Relaxed structures from a DFT study of the reaction O-H* + Ta(NtBu)(NEt2)3 → O-Ta(NtBu)(NEt2)2* + HNEt2 (first ligand exchange) on amorphous InGaZnO4 with 6.9 OH per nm²

They can include metastable forms and reference structures, such as a clean host or a free molecule. Learned potentials proposed many of the starting structures, and made any amorphous part.

A slab (C16Ga12H53In12N4O55TaZn12), relaxed in r2SCAN+rVV10 with the first 49 atoms held:
165
Lattice="10.829 0 0 0.3179 10.7511 0 0 0 32.5" pbc="T T F"
H 6.159 1.301 6.038
H 9.985 6.903 6
O 6.706 1.677 6.732
H 1.831 8.44 6.737
O 10.09 6.826 6.95
O 8.868 9.608 7.05
H 6.772 5.285 7.134
O 2.513 8.651 7.381
H 3.297 10.146 7.561
Zn 3.717 7.121 7.902
Zn 6.086 3.032 8.03
O 6.423 4.947 7.963
O 2.601 5.678 8.016
In 7.698 0.346 8.124
Zn 0.766 6.134 8.088
Ga 9.493 8.29 8.071
O 3.888 10.652 8.162
O 5.386 7.717 8.442
O 4.489 2.702 9.114
O 0.259 7.92 9.051
O 1.716 3.176 9.243
Zn 1.709 9.127 9.236
Ga 4.83 9.322 9.173
O 7.258 2.042 9.269
In 2.622 1.39 9.402
H 9.552 5.044 9.396
O 10.501 5.272 9.447
O 6.345 10.305 9.376
O 8.415 7.617 9.45
In 3.377 4.463 9.578
In 6.727 6.307 9.645
O 9.246 10.389 9.787
O 0.994 0.127 9.881
O 3.435 8.629 10.243
In 5.629 1.426 10.6
O 8.09 4.944 10.619
O 4.987 5.459 10.582
Ga 10.218 0.599 10.681
O 9.913 2.411 10.734
Zn 8.079 2.971 10.749
In 10.23 7.105 10.838
In 7.68 9.351 10.783
In 0.573 3.853 10.89
O 3.678 0.929 11.12
O 2.184 5.177 11.183
Zn 4.381 7.154 11.381
O 6.287 7.765 11.385
O 6.467 2.804 11.964
Zn 2.419 8.977 11.968
O 0.551 8.516 11.887
O 6.575 0.066 11.979
O 1.546 2.361 12.113
O 10.397 5.543 12.207
Zn 5.674 4.569 12.292
Ga 8.675 4.995 12.434
O 9.956 0.341 12.524
O 8.74 8.321 12.5
Ga 2.898 1.187 12.863
O 3.318 7.317 12.903
Ga 7.072 7.551 13.079
Ga 10.268 9.339 13.104
O 8.912 3.314 13.186
O 7.176 5.727 13.215
In 2.321 5.42 13.274
O 3.082 10.104 13.303
In 10.751 2.181 13.431
In 6.555 1.256 13.605
O 4.268 4.596 13.656
O 4.462 1.639 13.87
Zn 4.111 8.621 14.146
O 6.031 8.424 14.309
O 1.606 1.3 14.435
O 0.973 4.051 14.513
Ga 4.73 3.226 14.761
O 1.313 6.593 14.768
O 10.752 9.582 14.862
O 6.617 2.955 14.991
Ga 8.417 3.399 14.989
O 7.785 10.744 15.041
H 1.832 7.325 15.183
Zn 1.875 10.273 15.188
O 9.738 2.13 15.432
O 9.132 5.001 15.509
Zn 9.239 0.32 15.748
Ga 0.234 5.365 15.715
O 2.857 8.664 15.653
Ga 6.964 9.244 15.698
H 4.387 6.526 16.031
In 1.484 2.536 16.077
O 8.234 8.001 16.11
O 3.582 3.118 16.232
Zn 10.261 8.455 16.384
H 3.234 8.601 16.578
Ga 8.566 6.305 16.738
H 3.67 3.867 16.837
H 4.934 9.135 16.884
O 1.407 0.658 17.011
H 6.053 1.105 17.019
C 4.31 6.102 17.037
O 10.4 6.666 16.979
O 5.722 9.707 17
H 5.016 5.266 17.095
O 0.974 4.272 17.157
H 3.282 5.745 17.17
O 10.096 10.143 17.401
H 0.59 0.394 17.467
H 8.163 2.235 17.479
H 5.689 2.716 17.574
H 1.991 7.46 17.761
C 6.081 1.742 17.9
O 7.441 5.589 17.939
H 0.568 4.378 18.022
H 5.744 7.383 17.96
H 7.649 4.662 18.094
C 4.706 7.096 18.124
H 9.484 10.085 18.141
N 3.885 8.318 18.194
C 7.536 1.945 18.331
C 2.49 8.016 18.568
H 1.961 8.97 18.635
H 7.946 1.022 18.751
N 5.238 1.171 18.933
H 2.287 0.681 19.13
H 7.64 2.715 19.101
H 4.71 6.578 19.091
H 8.461 8.246 19.137
H 5.294 4.064 19.209
Ta 4.97 9.947 19.18
H 3.662 3.374 19.284
H 2.634 6.184 19.736
C 4.619 3.451 19.811
C 2.301 7.218 19.852
H 8.771 9.785 19.993
H 0.097 0.779 20.12
C 5.176 2.056 20.102
H 1.24 7.191 20.114
C 8.564 8.718 20.118
N 6.174 9.078 20.146
C 2.23 0.506 20.21
H 6.984 6.506 20.246
H 0.895 9.831 20.184
C 0.808 0.077 20.564
H 6.167 2.166 20.571
H 9.412 8.264 20.637
N 3.608 10.309 20.571
H 2.424 1.482 20.681
H 4.451 3.988 20.748
H 2.854 7.662 20.68
H 4.552 1.583 20.856
C 7.262 8.55 20.914
C 7.014 7.06 21.185
H 0.636 0.075 21.642
H 6.057 6.932 21.696
H 7.803 6.643 21.817
C 3.568 9.853 21.956
H 7.512 10.381 22.045
H 4.303 9.054 22.052
C 7.381 9.315 22.238
H 2.587 9.41 22.173
H 8.233 8.954 22.82
H 6.478 9.184 22.836
H 4.551 0.585 22.856
H 2.837 1.021 22.912
C 3.542 0.19 22.984
H 3.782 10.53 23.993

A slab (C16Ga12H53In12N4O55TaZn12), relaxed in r2SCAN+rVV10 with the first 49 atoms held:
165
Lattice="10.829 0 0 0.3179 10.7511 0 0 0 32.5" pbc="T T F"
H 6.159 1.301 6.038
H 9.985 6.903 6
O 6.706 1.677 6.732
H 1.831 8.44 6.737
O 10.09 6.826 6.95
O 8.868 9.608 7.05
H 6.772 5.285 7.134
O 2.513 8.651 7.381
H 3.297 10.146 7.561
Zn 3.717 7.121 7.902
Zn 6.086 3.032 8.03
O 6.423 4.947 7.963
O 2.601 5.678 8.016
In 7.698 0.346 8.124
Zn 0.766 6.134 8.088
Ga 9.493 8.29 8.071
O 3.888 10.652 8.162
O 5.386 7.717 8.442
O 4.489 2.702 9.114
O 0.259 7.92 9.051
O 1.716 3.176 9.243
Zn 1.709 9.127 9.236
Ga 4.83 9.322 9.173
O 7.258 2.042 9.269
In 2.622 1.39 9.402
H 9.552 5.044 9.396
O 10.501 5.272 9.447
O 6.345 10.305 9.376
O 8.415 7.617 9.45
In 3.377 4.463 9.578
In 6.727 6.307 9.645
O 9.246 10.389 9.787
O 0.994 0.127 9.881
O 3.435 8.629 10.243
In 5.629 1.426 10.6
O 8.09 4.944 10.619
O 4.987 5.459 10.582
Ga 10.218 0.599 10.681
O 9.913 2.411 10.734
Zn 8.079 2.971 10.749
In 10.23 7.105 10.838
In 7.68 9.351 10.783
In 0.573 3.853 10.89
O 3.678 0.929 11.12
O 2.184 5.177 11.183
Zn 4.381 7.154 11.381
O 6.287 7.765 11.385
O 6.467 2.804 11.964
Zn 2.419 8.977 11.968
O 0.567 8.503 11.879
O 6.584 0.076 11.971
O 1.538 2.36 12.116
O 10.4 5.537 12.214
Zn 5.674 4.576 12.291
Ga 8.68 4.973 12.437
O 8.771 8.318 12.434
O 9.96 0.344 12.52
Ga 2.894 1.191 12.863
O 3.298 7.317 12.905
Ga 7.125 7.537 13.075
Ga 10.28 9.338 13.079
O 8.908 3.3 13.209
O 7.185 5.711 13.215
In 2.3 5.431 13.279
O 3.057 10.105 13.324
In 10.752 2.177 13.445
In 6.537 1.261 13.596
O 4.258 4.611 13.657
O 4.446 1.651 13.884
O 6.013 8.48 14.177
Zn 4.107 8.607 14.152
O 1.633 1.335 14.449
O 0.958 4.058 14.53
Ga 4.726 3.245 14.76
O 10.821 9.619 14.815
O 1.343 6.573 14.86
O 6.596 2.943 15.001
Ga 8.399 3.348 15.016
O 7.443 0.031 15.051
Zn 1.901 10.291 15.178
H 1.88 7.264 15.306
O 9.74 2.104 15.44
O 8.406 7.907 15.443
Ga 7.055 9.169 15.539
O 9.103 4.93 15.57
Zn 9.232 0.306 15.749
O 2.912 8.681 15.73
Ga 0.207 5.333 15.759
In 1.507 2.545 16.097
Zn 10.316 8.407 16.225
O 3.621 3.196 16.276
Ga 8.495 6.393 16.514
H 3.378 8.76 16.571
H 3.661 3.995 16.816
O 1.451 0.66 17.01
O 10.313 6.666 16.959
O 6.047 8.946 17.035
H 6.581 1.847 17.174
O 0.959 4.252 17.195
O 10.042 10.036 17.331
H 0.671 0.398 17.522
H 4.216 7.078 17.516
O 7.054 6.323 17.607
H 6.608 7.197 17.571
H 6.134 9.637 17.697
H 9.012 3.038 17.872
H 0.454 4.257 18.014
H 9.469 9.949 18.099
H 7.852 1.142 18.191
C 6.824 1.518 18.186
H 4.22 5.459 18.189
H 1.922 6.427 18.16
H 6.163 0.686 18.45
C 4.073 6.52 18.462
H 9.252 4.632 18.579
C 8.803 3.648 18.768
C 2.634 6.708 18.938
N 7.376 3.854 18.954
H 9.811 7.868 19.072
C 6.629 2.632 19.211
H 5.561 2.879 19.223
H 2.443 7.753 19.194
H 4.438 8.858 19.203
N 5.093 6.873 19.426
H 8.533 8.953 19.687
H 10.599 2.938 19.789
Ta 6.652 5.598 19.81
H 2.435 6.107 19.829
C 5.031 8.249 19.902
H 6.043 8.675 19.898
C 9.518 3.011 19.962
C 9.427 8.378 19.959
H 9.158 1.997 20.153
H 6.843 2.226 20.214
H 4.183 4.397 20.317
H 10.194 9.066 20.328
H 10.636 5.978 20.463
N 8.014 6.502 20.499
H 9.353 3.609 20.86
C 9.049 7.34 21.024
C 4.547 4.19 21.334
C 4.466 8.398 21.312
H 4.555 3.093 21.42
C 10.287 6.498 21.359
H 3.432 8.053 21.364
N 5.892 4.739 21.45
H 4.497 9.443 21.633
H 0.272 7.124 21.733
H 5.057 7.804 22.012
H 7.668 8.662 22.043
H 2.532 4.396 22.091
H 10.044 5.753 22.119
C 3.535 4.766 22.32
H 3.525 5.855 22.264
C 8.545 8.057 22.283
H 7.336 2.592 22.455
H 7.477 5.076 22.715
H 9.318 8.708 22.7
C 6.51 4.574 22.756
H 8.255 7.329 23.042
C 6.713 3.122 23.18
H 5.767 2.585 23.269
H 3.765 4.478 23.346
H 5.921 5.091 23.529
H 7.208 3.079 24.153

A slab (C16Ga12H53In12N4O55TaZn12), relaxed in r2SCAN+rVV10 with the first 49 atoms held:
165
Lattice="10.829 0 0 0.3179 10.7511 0 0 0 32.5" pbc="T T F"
H 6.159 1.301 6.038
H 9.985 6.903 6
O 6.706 1.677 6.732
H 1.831 8.44 6.737
O 10.09 6.826 6.95
O 8.868 9.608 7.05
H 6.772 5.285 7.134
O 2.513 8.651 7.381
H 3.297 10.146 7.561
Zn 3.717 7.121 7.902
Zn 6.086 3.032 8.03
O 6.423 4.947 7.963
O 2.601 5.678 8.016
In 7.698 0.346 8.124
Zn 0.766 6.134 8.088
Ga 9.493 8.29 8.071
O 3.888 10.652 8.162
O 5.386 7.717 8.442
O 4.489 2.702 9.114
O 0.259 7.92 9.051
O 1.716 3.176 9.243
Zn 1.709 9.127 9.236
Ga 4.83 9.322 9.173
O 7.258 2.042 9.269
In 2.622 1.39 9.402
H 9.552 5.044 9.396
O 10.501 5.272 9.447
O 6.345 10.305 9.376
O 8.415 7.617 9.45
In 3.377 4.463 9.578
In 6.727 6.307 9.645
O 9.246 10.389 9.787
O 0.994 0.127 9.881
O 3.435 8.629 10.243
In 5.629 1.426 10.6
O 8.09 4.944 10.619
O 4.987 5.459 10.582
Ga 10.218 0.599 10.681
O 9.913 2.411 10.734
Zn 8.079 2.971 10.749
In 10.23 7.105 10.838
In 7.68 9.351 10.783
In 0.573 3.853 10.89
O 3.678 0.929 11.12
O 2.184 5.177 11.183
Zn 4.381 7.154 11.381
O 6.287 7.765 11.385
O 6.467 2.804 11.964
Zn 2.419 8.977 11.968
O 0.567 8.503 11.881
O 6.586 0.077 11.972
O 1.538 2.358 12.113
O 10.397 5.535 12.214
Zn 5.674 4.577 12.291
Ga 8.678 4.969 12.439
O 8.772 8.319 12.433
O 9.959 0.345 12.52
Ga 2.894 1.19 12.862
O 3.299 7.317 12.904
Ga 7.127 7.538 13.075
Ga 10.279 9.339 13.079
O 8.902 3.295 13.214
O 7.184 5.712 13.216
In 2.305 5.427 13.278
O 3.059 10.104 13.324
In 10.75 2.179 13.442
In 6.54 1.265 13.594
O 4.26 4.608 13.658
O 4.447 1.649 13.884
O 6.015 8.487 14.173
Zn 4.109 8.606 14.151
O 1.629 1.332 14.444
O 0.95 4.055 14.517
Ga 4.723 3.241 14.763
O 10.823 9.621 14.816
O 1.362 6.559 14.866
O 6.592 2.941 15.011
Ga 8.396 3.343 15.024
O 7.453 0.042 15.051
Zn 1.907 10.288 15.175
H 1.89 7.26 15.308
O 8.405 7.917 15.431
O 9.745 2.108 15.452
Ga 7.058 9.182 15.53
O 9.096 4.93 15.566
Ga 0.205 5.329 15.748
O 2.914 8.678 15.728
Zn 9.242 0.306 15.757
In 1.497 2.539 16.093
Zn 10.324 8.411 16.226
O 3.607 3.2 16.272
Ga 8.494 6.402 16.499
H 3.381 8.755 16.569
H 3.63 4.009 16.797
O 10.313 6.669 16.939
O 1.458 0.653 17.007
O 6.05 8.977 17.028
H 6.821 1.882 17.245
O 0.952 4.247 17.182
O 10.061 10.032 17.341
H 4.249 7.01 17.43
H 0.679 0.385 17.516
O 7.069 6.372 17.613
H 6.622 7.246 17.561
H 6.103 9.69 17.67
H 9.208 3.246 17.989
H 0.448 4.254 18.002
H 1.956 6.32 18.005
H 4.287 5.408 18.141
H 9.49 9.974 18.113
H 8.192 1.341 18.236
C 7.128 1.596 18.254
C 4.09 6.468 18.382
H 6.583 0.691 18.543
H 9.327 4.867 18.669
C 2.633 6.621 18.805
C 8.939 3.86 18.866
N 7.496 3.968 19.008
H 2.406 7.661 19.049
H 4.299 8.822 19.1
C 6.835 2.698 19.27
H 5.753 2.866 19.271
H 10.368 7.09 19.326
H 8.438 8.858 19.251
N 5.057 6.881 19.377
H 2.415 6.019 19.691
Ta 6.663 5.69 19.822
C 4.909 8.261 19.823
H 5.894 8.742 19.827
H 10.751 3.315 19.962
C 9.663 3.301 20.094
H 7.072 2.315 20.277
H 9.378 2.266 20.295
H 4.266 4.349 20.267
C 8.657 8.988 20.317
C 10.348 7.141 20.417
H 9.491 9.684 20.446
N 7.961 6.686 20.511
H 0.308 7.823 20.748
H 10.57 6.147 20.812
H 7.77 9.419 20.787
C 8.978 7.61 20.921
H 9.419 3.902 20.974
C 4.31 8.406 21.218
C 4.6 4.19 21.303
H 3.296 8.003 21.261
H 4.67 3.098 21.418
N 5.904 4.821 21.457
H 4.275 9.458 21.516
H 4.92 7.861 21.942
H 2.549 4.29 21.979
H 3.443 5.812 22.146
C 3.517 4.728 22.233
C 9.003 7.721 22.449
H 7.455 2.806 22.549
C 6.48 4.726 22.789
H 7.406 5.3 22.777
H 8.014 7.994 22.825
H 9.723 8.477 22.771
H 9.288 6.765 22.892
C 6.773 3.299 23.245
H 5.865 2.696 23.313
H 3.726 4.481 23.275
H 5.823 5.208 23.528
H 7.237 3.306 24.234

A slab (C12Ga12H42In12N3O55TaZn12), relaxed in r2SCAN+rVV10 with the first 49 atoms held:
149
Lattice="10.829 0 0 0.3179 10.7511 0 0 0 32.5" pbc="T T F"
H 6.159 1.301 6.038
H 9.985 6.903 6
O 6.706 1.677 6.732
H 1.831 8.44 6.737
O 10.09 6.826 6.95
O 8.868 9.608 7.05
H 6.772 5.285 7.134
O 2.513 8.651 7.381
H 3.297 10.146 7.561
Zn 3.717 7.121 7.902
Zn 6.086 3.032 8.03
O 6.423 4.947 7.963
O 2.601 5.678 8.016
In 7.698 0.346 8.124
Zn 0.766 6.134 8.088
Ga 9.493 8.29 8.071
O 3.888 10.652 8.162
O 5.386 7.717 8.442
O 4.489 2.702 9.114
O 0.259 7.92 9.051
O 1.716 3.176 9.243
Zn 1.709 9.127 9.236
Ga 4.83 9.322 9.173
O 7.258 2.042 9.269
In 2.622 1.39 9.402
H 9.552 5.044 9.396
O 10.501 5.272 9.447
O 6.345 10.305 9.376
O 8.415 7.617 9.45
In 3.377 4.463 9.578
In 6.727 6.307 9.645
O 9.246 10.389 9.787
O 0.994 0.127 9.881
O 3.435 8.629 10.243
In 5.629 1.426 10.6
O 8.09 4.944 10.619
O 4.987 5.459 10.582
Ga 10.218 0.599 10.681
O 9.913 2.411 10.734
Zn 8.079 2.971 10.749
In 10.23 7.105 10.838
In 7.68 9.351 10.783
In 0.573 3.853 10.89
O 3.678 0.929 11.12
O 2.184 5.177 11.183
Zn 4.381 7.154 11.381
O 6.287 7.765 11.385
O 6.467 2.804 11.964
Zn 2.419 8.977 11.968
O 0.563 8.504 11.887
O 6.58 0.073 11.975
O 1.529 2.303 12.075
O 10.386 5.542 12.206
Zn 5.672 4.572 12.291
Ga 8.671 4.975 12.436
O 9.964 0.336 12.528
O 8.763 8.323 12.462
Ga 2.891 1.197 12.866
O 3.314 7.33 12.913
Ga 7.109 7.54 13.071
Ga 10.287 9.331 13.105
O 8.9 3.294 13.193
O 7.172 5.716 13.206
In 2.317 5.447 13.254
O 3.03 10.116 13.336
In 10.764 2.179 13.432
In 6.534 1.261 13.6
O 4.259 4.612 13.655
O 4.449 1.655 13.88
O 6.021 8.461 14.215
Zn 4.107 8.634 14.163
O 0.957 4.071 14.353
O 1.647 1.385 14.486
O 1.196 6.659 14.718
Ga 4.722 3.247 14.766
O 10.807 9.617 14.859
O 6.594 2.944 15.015
Ga 8.39 3.363 14.998
O 7.432 0.033 15.062
H 1.749 7.286 15.229
Zn 1.89 10.332 15.206
O 9.747 2.144 15.437
O 9.079 5.001 15.456
Ga 0.159 5.313 15.548
O 8.418 7.935 15.581
Ga 7.043 9.175 15.584
Zn 9.235 0.338 15.72
O 2.911 8.704 15.744
In 1.473 2.629 16.127
O 3.613 3.204 16.273
Zn 10.256 8.435 16.308
Ga 8.458 6.355 16.561
H 3.416 8.792 16.561
H 3.718 3.946 16.882
O 1.38 0.706 17.012
O 0.873 4.402 17.025
O 10.324 6.621 17.008
O 5.994 9.065 17.07
O 9.915 10.091 17.363
O 6.975 6.155 17.53
H 0.611 0.476 17.551
H 6.52 7.012 17.568
H 5.979 9.866 17.6
H 8.6 2.543 17.857
H 7.358 3.831 17.873
H 1.845 7.544 18.139
H 9.255 10.044 18.061
H 3.65 5.783 18.28
C 7.854 3.061 18.469
H 0.744 8.859 18.501
Ta 0.268 5.37 18.733
H 7.096 2.336 18.78
H 4.448 4.276 18.799
H 2.692 2.693 18.858
C 1.353 8.072 18.973
H 0.951 2.589 19.059
C 4.04 5.231 19.145
N 9.585 4.58 19.246
H 2.971 9.475 19.184
C 1.864 2.95 19.544
H 4.886 5.797 19.539
C 8.542 3.696 19.688
N 1.743 4.39 19.708
N 0.504 7.115 19.674
H 8.877 8.328 19.684
C 2.433 8.756 19.807
H 7.144 5.321 19.888
H 9.824 1.964 19.982
H 10.055 9.613 20.063
C 2.951 5.036 20.201
H 3.15 8.041 20.212
C 9.567 8.712 20.443
C 7.522 4.502 20.5
H 2.043 1.091 20.622
C 9.139 2.587 20.563
H 2.66 6.008 20.604
H 1.996 9.31 20.639
C 2.05 2.162 20.837
H 6.685 3.873 20.814
C 10.585 7.634 20.807
H 8.35 1.947 20.966
H 3.373 4.468 21.04
H 2.998 2.392 21.325
H 10.065 6.789 21.262
H 8.984 8.998 21.32
H 9.695 3.023 21.394
H 7.999 4.915 21.391
H 1.242 2.383 21.536
H 0.442 8.027 21.57

A slab (C12Ga12H42In12N3O55TaZn12), relaxed in r2SCAN+rVV10 with the first 49 atoms held:
149
Lattice="10.829 0 0 0.3179 10.7511 0 0 0 32.5" pbc="T T F"
H 6.159 1.301 6.038
H 9.985 6.903 6
O 6.706 1.677 6.732
H 1.831 8.44 6.737
O 10.09 6.826 6.95
O 8.868 9.608 7.05
H 6.772 5.285 7.134
O 2.513 8.651 7.381
H 3.297 10.146 7.561
Zn 3.717 7.121 7.902
Zn 6.086 3.032 8.03
O 6.423 4.947 7.963
O 2.601 5.678 8.016
In 7.698 0.346 8.124
Zn 0.766 6.134 8.088
Ga 9.493 8.29 8.071
O 3.888 10.652 8.162
O 5.386 7.717 8.442
O 4.489 2.702 9.114
O 0.259 7.92 9.051
O 1.716 3.176 9.243
Zn 1.709 9.127 9.236
Ga 4.83 9.322 9.173
O 7.258 2.042 9.269
In 2.622 1.39 9.402
H 9.552 5.044 9.396
O 10.501 5.272 9.447
O 6.345 10.305 9.376
O 8.415 7.617 9.45
In 3.377 4.463 9.578
In 6.727 6.307 9.645
O 9.246 10.389 9.787
O 0.994 0.127 9.881
O 3.435 8.629 10.243
In 5.629 1.426 10.6
O 8.09 4.944 10.619
O 4.987 5.459 10.582
Ga 10.218 0.599 10.681
O 9.913 2.411 10.734
Zn 8.079 2.971 10.749
In 10.23 7.105 10.838
In 7.68 9.351 10.783
In 0.573 3.853 10.89
O 3.678 0.929 11.12
O 2.184 5.177 11.183
Zn 4.381 7.154 11.381
O 6.287 7.765 11.385
O 6.467 2.804 11.964
Zn 2.419 8.977 11.968
O 0.563 8.503 11.889
O 6.582 0.074 11.975
O 1.529 2.306 12.077
O 10.385 5.54 12.206
Zn 5.671 4.572 12.291
Ga 8.67 4.972 12.437
O 9.966 0.336 12.528
O 8.764 8.323 12.461
Ga 2.892 1.199 12.866
O 3.314 7.33 12.912
Ga 7.111 7.54 13.07
Ga 10.286 9.333 13.106
O 8.899 3.29 13.195
O 7.172 5.715 13.205
In 2.316 5.447 13.255
O 3.027 10.12 13.332
In 10.765 2.177 13.435
In 6.539 1.262 13.6
O 4.258 4.609 13.655
O 4.452 1.653 13.879
O 6.023 8.469 14.208
Zn 4.11 8.64 14.152
O 0.955 4.071 14.36
O 1.651 1.391 14.489
O 1.197 6.658 14.717
Ga 4.721 3.244 14.767
O 10.806 9.621 14.86
O 6.593 2.942 15.017
Ga 8.39 3.358 15
O 7.441 0.039 15.068
H 1.749 7.291 15.221
Zn 1.892 10.335 15.205
O 9.748 2.141 15.442
O 9.073 4.999 15.448
Ga 10.981 5.315 15.549
O 8.411 7.939 15.576
Ga 7.041 9.182 15.58
Zn 9.243 0.333 15.742
O 2.914 8.704 15.727
In 1.468 2.635 16.132
O 3.612 3.201 16.273
Zn 10.255 8.432 16.302
Ga 8.447 6.354 16.55
H 3.417 8.785 16.546
H 3.738 3.926 16.9
O 1.377 0.705 17.007
O 0.86 4.408 17.033
O 10.31 6.621 16.992
O 5.985 9.08 17.063
O 9.93 10.073 17.386
O 6.958 6.153 17.511
H 0.623 0.469 17.565
H 6.507 7.01 17.558
H 5.964 9.891 17.579
H 8.685 2.597 17.86
H 7.394 3.837 17.86
H 2.03 7.188 17.976
H 1.125 8.692 18.127
H 9.26 10.032 18.075
H 3.748 5.656 18.335
C 7.912 3.088 18.463
Ta 0.285 5.413 18.729
C 1.624 7.9 18.718
H 3.463 9.036 18.738
H 7.178 2.334 18.766
H 2.604 2.689 18.784
H 4.45 4.121 18.901
H 0.867 2.625 19.037
C 4.078 5.1 19.22
N 9.587 4.658 19.255
C 1.804 2.947 19.503
N 0.642 7.209 19.546
C 2.796 8.546 19.452
H 4.935 5.632 19.636
C 8.56 3.75 19.69
N 1.725 4.384 19.708
H 7.12 5.339 19.867
H 9.857 2.031 20.018
H 3.377 7.815 20.013
H 10.544 9.029 19.991
H 2.444 9.313 20.143
C 2.945 4.974 20.238
H 8.848 7.217 20.396
H 1.942 1.05 20.511
C 7.5 4.522 20.48
C 10.824 8.09 20.5
C 9.168 2.662 20.585
H 2.689 5.962 20.624
C 2.014 2.111 20.762
H 6.669 3.867 20.757
H 8.383 2.025 21.002
H 3.306 4.396 21.099
C 9.603 7.468 21.144
H 2.996 2.276 21.207
H 0.708 8.379 21.285
H 9.721 3.12 21.407
H 7.935 4.934 21.392
H 1.254 2.346 21.508
H 9.869 6.543 21.658
H 9.169 8.157 21.871

A slab (C12Ga12H42In12N3O55TaZn12), relaxed in r2SCAN+rVV10 with the first 49 atoms held:
149
Lattice="10.829 0 0 0.3179 10.7511 0 0 0 32.5" pbc="T T F"
H 6.159 1.301 6.038
H 9.985 6.903 6
O 6.706 1.677 6.732
H 1.831 8.44 6.737
O 10.09 6.826 6.95
O 8.868 9.608 7.05
H 6.772 5.285 7.134
O 2.513 8.651 7.381
H 3.297 10.146 7.561
Zn 3.717 7.121 7.902
Zn 6.086 3.032 8.03
O 6.423 4.947 7.963
O 2.601 5.678 8.016
In 7.698 0.346 8.124
Zn 0.766 6.134 8.088
Ga 9.493 8.29 8.071
O 3.888 10.652 8.162
O 5.386 7.717 8.442
O 4.489 2.702 9.114
O 0.259 7.92 9.051
O 1.716 3.176 9.243
Zn 1.709 9.127 9.236
Ga 4.83 9.322 9.173
O 7.258 2.042 9.269
In 2.622 1.39 9.402
H 9.552 5.044 9.396
O 10.501 5.272 9.447
O 6.345 10.305 9.376
O 8.415 7.617 9.45
In 3.377 4.463 9.578
In 6.727 6.307 9.645
O 9.246 10.389 9.787
O 0.994 0.127 9.881
O 3.435 8.629 10.243
In 5.629 1.426 10.6
O 8.09 4.944 10.619
O 4.987 5.459 10.582
Ga 10.218 0.599 10.681
O 9.913 2.411 10.734
Zn 8.079 2.971 10.749
In 10.23 7.105 10.838
In 7.68 9.351 10.783
In 0.573 3.853 10.89
O 3.678 0.929 11.12
O 2.184 5.177 11.183
Zn 4.381 7.154 11.381
O 6.287 7.765 11.385
O 6.467 2.804 11.964
Zn 2.419 8.977 11.968
O 0.563 8.504 11.89
O 6.581 0.073 11.975
O 1.528 2.303 12.076
O 10.385 5.541 12.206
Zn 5.672 4.572 12.29
Ga 8.67 4.973 12.437
O 9.965 0.336 12.528
O 8.764 8.324 12.461
Ga 2.891 1.198 12.866
O 3.315 7.331 12.913
Ga 7.11 7.54 13.071
Ga 10.286 9.333 13.106
O 8.899 3.29 13.194
O 7.172 5.716 13.205
In 2.319 5.446 13.253
O 3.027 10.118 13.334
In 10.764 2.177 13.435
In 6.536 1.262 13.6
O 4.259 4.611 13.655
O 4.449 1.655 13.88
O 6.021 8.467 14.209
Zn 4.108 8.638 14.158
O 0.955 4.07 14.353
O 1.647 1.387 14.489
O 1.201 6.656 14.715
Ga 4.72 3.246 14.767
O 10.806 9.624 14.861
O 6.592 2.942 15.018
Ga 8.388 3.359 14.998
O 7.436 0.038 15.067
H 1.751 7.286 15.224
Zn 1.891 10.334 15.208
O 9.744 2.143 15.444
O 9.073 4.999 15.447
Ga 10.982 5.312 15.542
O 8.413 7.94 15.572
Ga 7.039 9.181 15.58
Zn 9.236 0.336 15.74
O 2.916 8.708 15.739
In 1.469 2.633 16.129
O 3.611 3.207 16.273
Zn 10.254 8.437 16.302
Ga 8.451 6.356 16.546
H 3.425 8.795 16.554
H 3.725 3.943 16.888
O 1.378 0.709 17.013
O 0.857 4.401 17.025
O 10.318 6.623 16.983
O 5.985 9.073 17.063
O 9.914 10.077 17.384
O 6.959 6.153 17.501
H 0.619 0.479 17.566
H 6.509 7.011 17.551
H 5.962 9.88 17.584
H 8.621 2.604 17.97
H 7.364 3.877 17.951
H 1.964 7.434 18.034
H 9.244 10.03 18.072
H 3.722 5.755 18.302
H 0.946 8.843 18.306
C 7.873 3.134 18.57
Ta 0.293 5.416 18.72
H 2.658 2.716 18.819
H 4.469 4.233 18.846
C 1.498 8.042 18.829
H 7.126 2.41 18.911
H 3.176 9.385 19.002
H 0.92 2.641 19.061
C 4.081 5.201 19.178
N 9.593 4.694 19.282
C 1.85 2.983 19.527
H 4.934 5.748 19.582
N 0.566 7.201 19.565
C 2.608 8.704 19.641
N 1.756 4.424 19.702
C 8.56 3.819 19.763
H 7.158 5.445 19.912
H 9.848 2.102 20.115
H 3.293 7.972 20.069
C 2.968 5.044 20.214
H 10.669 8.97 20.434
H 9.563 7.596 20.482
H 2.188 9.298 20.455
H 2.013 1.111 20.58
C 7.541 4.649 20.551
H 2.693 6.026 20.604
C 10.614 7.883 20.591
C 9.169 2.748 20.677
C 2.055 2.179 20.807
H 6.706 4.029 20.89
H 8.385 2.125 21.116
H 3.358 4.475 21.068
H 3.023 2.378 21.267
H 8.022 5.094 21.424
H 1.275 2.413 21.533
H 9.733 3.22 21.483
C 0.246 7.535 22.002
H 11.006 6.455 22.152
H 1.284 7.83 22.165
H 10.452 8.03 22.75
